Relaxed crystal structures

RbLiBr2 (Cmc21), relaxed in r2SCAN:
{"group": "Cmc2_1", "cell": {"a": 4.361, "b": 15.146, "c": 7.676}, "sites": [["Rb", "4a", 0, 0.6269, 0.765], ["Li", "4a", 0, 0.107, 0.2816], ["Br", "4a", 0, 0.0056, 0.0235], ["Br", "4a", 0, 0.6952, 0.2975]]}

KLiBr2 (Cmc21), relaxed in r2SCAN:
{"group": "Cmc2_1", "cell": {"a": 4.251, "b": 14.531, "c": 7.618}, "sites": [["K", "4a", 0, 0.621, 0.765], ["Li", "4a", 0, 0.1132, 0.2985], ["Br", "4a", 0, 0.0109, 0.0329], ["Br", "4a", 0, 0.7064, 0.3363]]}

NaLi2Br3 (Cmc21), relaxed in r2SCAN:
{"group": "Cmc2_1", "cell": {"a": 13.095, "b": 7.564, "c": 6.728}, "sites": [["Na", "4a", 0, 0.1769, 0.497], ["Li", "8b", 0.1704, 0.3354, 0.0124], ["Br", "8b", 0.1828, 0.3504, 0.387], ["Br", "4a", 0, 0.1941, 0.9257]]}

NaLi2Br3 (Cmc21), relaxed in PBEsol:
{"group": "Cmc2_1", "cell": {"a": 13.094, "b": 7.597, "c": 6.572}, "sites": [["Na", "4a", 0, 0.177, 0.497], ["Li", "8b", 0.1704, 0.3355, 0.0179], ["Br", "8b", 0.1838, 0.3517, 0.3983], ["Br", "4a", 0, 0.1946, 0.9391]]}

KLi2Br3 (Cmc21), relaxed in r2SCAN:
{"group": "Cmc2_1", "cell": {"a": 13.536, "b": 7.871, "c": 6.877}, "sites": [["K", "4a", 0, 0.1923, 0.455], ["Li", "8b", 0.1753, 0.3372, -0.0108], ["Br", "8b", 0.2057, 0.3733, 0.3469], ["Br", "4a", 0, 0.2254, 0.9428]]}

Li3IBr2 (Cmc21), relaxed in r2SCAN:
{"group": "Cmc2_1", "cell": {"a": 12.898, "b": 7.407, "c": 6.909}, "sites": [["I", "4a", 0, 0.1758, 0.5], ["Br", "8b", 0.1704, 0.3351, -0.0008], ["Li", "8b", 0.1779, 0.3453, 0.3671], ["Li", "4a", 0, 0.1877, 0.9021]]}

NaLi2Br3 (Cc), relaxed in r2SCAN:
{"group": "Cc", "cell": {"a": 13.328, "b": 7.646, "c": 7.771, "beta": 124.55}, "sites": [["Na", "4a", 0.997, 0.9099, 0.992], ["Li", "4a", 0.3469, 0.9306, 0.062], ["Li", "4a", 0.6837, 0.9078, 0.0862], ["Br", "4a", 0.1596, 0.8943, 0.4418], ["Br", "4a", 0.4801, 0.9594, 0.4528], ["Br", "4a", 0.8088, 0.9024, 0.4962]]}
